Relaxed structures: Im-3m W(100) on Fm-3m TiN(100)

8 cells of W(100) on 9 of TiN(100), with [011] along [011]; the film is strained by +0.5% and +0.5% in the plane and −0.3% along its normal. The learned potential PET-MAD placed the film on the substrate, for up to three pairs of terminations. DFT then relaxed up to 6 Å on each side of the interface, with the rest of the substrate held and the rest of the film rigid, and the same atoms of each slab alone.

The interface (N54Ti54W64), relaxed in r2SCAN+rVV10:
172
Lattice="8.9787 0 0 0 8.9787 0 0 0 38.4" pbc="T T F"
N 0.001 0 7.392
N 2.994 0 7.392
N 5.987 0 7.392
N 0.001 2.993 7.392
N 2.994 2.993 7.392
N 5.987 2.993 7.392
N 0.001 5.985 7.392
N 2.994 5.985 7.392
N 5.987 5.985 7.392
Ti 1.496 1.494 7.574
Ti 4.489 1.494 7.574
Ti 7.482 1.494 7.574
Ti 1.496 4.487 7.574
Ti 4.489 4.487 7.574
Ti 7.482 4.487 7.574
Ti 1.496 7.48 7.574
Ti 4.489 7.48 7.574
Ti 7.482 7.48 7.574
N 1.496 1.495 9.555
N 4.489 1.495 9.555
N 7.482 1.495 9.555
Ti 2.991 2.991 9.575
Ti 5.984 2.991 9.575
Ti 8.976 2.991 9.575
N 1.496 4.488 9.555
N 4.489 4.488 9.555
N 7.482 4.488 9.555
Ti 2.991 5.984 9.575
Ti 5.984 5.984 9.575
Ti 8.976 5.984 9.575
N 1.496 7.481 9.555
N 4.489 7.481 9.555
N 7.482 7.481 9.555
Ti 2.991 8.977 9.575
Ti 5.984 8.977 9.575
Ti 8.976 8.977 9.575
Ti 1.494 1.496 11.655
Ti 4.487 1.496 11.655
Ti 7.48 1.496 11.655
N -0.001 2.992 11.685
N 2.992 2.992 11.685
N 5.985 2.992 11.685
Ti 1.494 4.489 11.655
Ti 4.487 4.489 11.655
Ti 7.48 4.489 11.655
N -0.001 5.984 11.685
N 2.992 5.984 11.685
N 5.985 5.984 11.685
Ti 1.494 7.482 11.655
Ti 4.487 7.482 11.655
Ti 7.48 7.482 11.655
N -0.001 8.977 11.685
N 2.992 8.977 11.685
N 5.985 8.977 11.685
Ti 2.993 0.004 13.794
N 1.495 1.496 13.779
N 4.49 1.497 13.781
N 7.481 1.501 13.762
Ti 0.003 2.994 13.794
Ti 2.989 2.99 13.788
Ti 5.984 2.994 13.798
N 1.496 4.492 13.78
N 4.49 4.491 13.782
N 7.481 4.487 13.765
Ti 2.993 5.985 13.798
Ti 5.995 5.997 13.765
Ti 8.97 5.994 13.769
N 1.499 7.482 13.762
N 4.485 7.483 13.765
N 7.482 7.483 13.751
Ti 5.993 8.971 13.769
Ti 8.972 8.974 13.774
N 0.007 0.009 15.881
N 2.994 0.008 15.868
N 5.979 0.01 15.885
Ti 1.529 1.53 15.892
Ti 4.465 1.526 15.896
Ti 7.482 1.464 15.859
N 0.007 2.995 15.867
N 2.997 2.998 15.911
N 5.984 2.997 15.866
Ti 1.525 4.465 15.896
Ti 4.469 4.47 15.894
Ti 7.484 4.533 15.866
N 0.009 5.981 15.885
N 2.995 5.985 15.867
N 5.979 5.98 15.888
Ti 1.463 7.482 15.859
Ti 4.532 7.484 15.866
Ti 7.471 7.473 15.882
N 7.494 7.494 17.829
Ti 0.01 0.01 17.942
Ti 6.114 2.993 17.876
Ti 8.871 2.991 17.889
Ti 2.991 6.114 17.877
Ti 2.99 8.871 17.888
Ti 5.966 0.041 17.976
N 7.491 1.463 18.035
Ti 3.009 3.009 18.017
N 7.492 4.533 18.04
Ti 5.947 5.947 18.001
Ti 0.038 5.969 17.972
N 1.462 7.492 18.035
N 4.532 7.492 18.041
N 1.534 1.536 18.161
N 4.454 1.53 18.172
N 1.529 4.455 18.169
N 4.46 4.461 18.194
W 3.055 1.062 20.145
W 1.066 3.05 20.143
W 7.525 5.192 20.144
W 5.196 7.521 20.143
W 7.528 0.89 20.154
W 5.023 3.052 20.166
W 3.058 5.019 20.166
W 0.895 7.525 20.155
W 7.538 3.042 21.637
W 3.047 7.533 21.638
W 7.538 7.533 21.624
W 0.78 0.775 21.655
W 5.317 0.776 21.657
W 0.781 5.313 21.656
W 5.316 5.311 21.661
W 3.046 3.041 21.825
W 3.049 0.783 23.272
W 7.54 0.794 23.274
W 0.788 3.045 23.272
W 5.311 3.044 23.276
W 3.049 5.306 23.276
W 7.54 5.297 23.272
W 0.799 7.535 23.274
W 5.301 7.535 23.272
W 0.802 0.797 24.818
W 5.299 0.796 24.819
W 7.54 3.046 24.817
W 0.801 5.294 24.819
W 5.3 5.295 24.82
W 3.051 7.535 24.817
W 7.541 7.536 24.812
W 3.051 3.046 24.853
W 3.051 0.801 26.42
W 7.54 0.801 26.42
W 0.806 3.046 26.42
W 5.296 3.046 26.42
W 3.051 5.291 26.42
W 7.54 5.291 26.42
W 0.806 7.535 26.42
W 5.296 7.535 26.42
W 0.807 0.802 27.956
W 5.296 0.802 27.956
W 3.051 3.046 27.956
W 7.541 3.046 27.956
W 0.807 5.291 27.956
W 5.296 5.291 27.956
W 3.051 7.536 27.956
W 7.541 7.536 27.956
W 3.054 0.802 29.604
W 7.543 0.802 29.604
W 0.809 3.047 29.604
W 5.299 3.047 29.604
W 3.054 5.292 29.604
W 7.543 5.292 29.604
W 0.809 7.536 29.604
W 5.299 7.536 29.604
W 0.814 0.802 30.987
W 5.303 0.802 30.987
W 3.059 3.046 30.987
W 7.548 3.046 30.987
W 0.814 5.291 30.987
W 5.303 5.291 30.987
W 3.059 7.536 30.987
W 7.548 7.536 30.987

The strained slab of Im-3m W(100) alone (W64), relaxed in r2SCAN+rVV10:
64
Lattice="8.9787 0 0 0 8.9787 0 0 0 24" pbc="T T F"
W 3.406 0.86 6.589
W 7.896 0.861 6.588
W 0.572 3.107 6.589
W 5.062 3.107 6.589
W 3.406 5.351 6.589
W 7.896 5.351 6.588
W 0.572 7.596 6.589
W 5.062 7.596 6.589
W 0.91 0.862 8.079
W 5.399 0.862 8.079
W 3.069 3.106 8.079
W 7.558 3.106 8.079
W 0.91 5.351 8.079
W 5.399 5.351 8.079
W 3.069 7.596 8.079
W 7.558 7.596 8.08
W 3.128 0.862 9.671
W 7.617 0.862 9.671
W 0.851 3.106 9.671
W 5.34 3.106 9.671
W 3.128 5.351 9.671
W 7.617 5.351 9.671
W 0.851 7.596 9.671
W 5.34 7.596 9.671
W 0.869 0.862 11.224
W 5.359 0.862 11.224
W 3.11 3.106 11.224
W 7.599 3.106 11.224
W 0.869 5.351 11.224
W 5.359 5.351 11.224
W 3.11 7.596 11.224
W 7.599 7.596 11.224
W 3.112 0.862 12.823
W 7.601 0.862 12.823
W 0.867 3.106 12.823
W 5.357 3.106 12.823
W 3.112 5.351 12.823
W 7.601 5.351 12.823
W 0.867 7.596 12.823
W 5.357 7.596 12.823
W 0.868 0.862 14.359
W 5.357 0.862 14.359
W 3.112 3.107 14.359
W 7.602 3.107 14.359
W 0.868 5.351 14.359
W 5.357 5.351 14.359
W 3.112 7.596 14.359
W 7.602 7.596 14.359
W 3.115 0.863 16.008
W 7.604 0.863 16.008
W 0.87 3.107 16.008
W 5.359 3.107 16.008
W 3.115 5.352 16.008
W 7.604 5.352 16.008
W 0.87 7.597 16.008
W 5.359 7.597 16.008
W 0.875 0.862 17.39
W 5.364 0.862 17.39
W 3.12 3.107 17.39
W 7.609 3.107 17.39
W 0.875 5.351 17.39
W 5.364 5.351 17.39
W 3.12 7.596 17.39
W 7.609 7.596 17.39
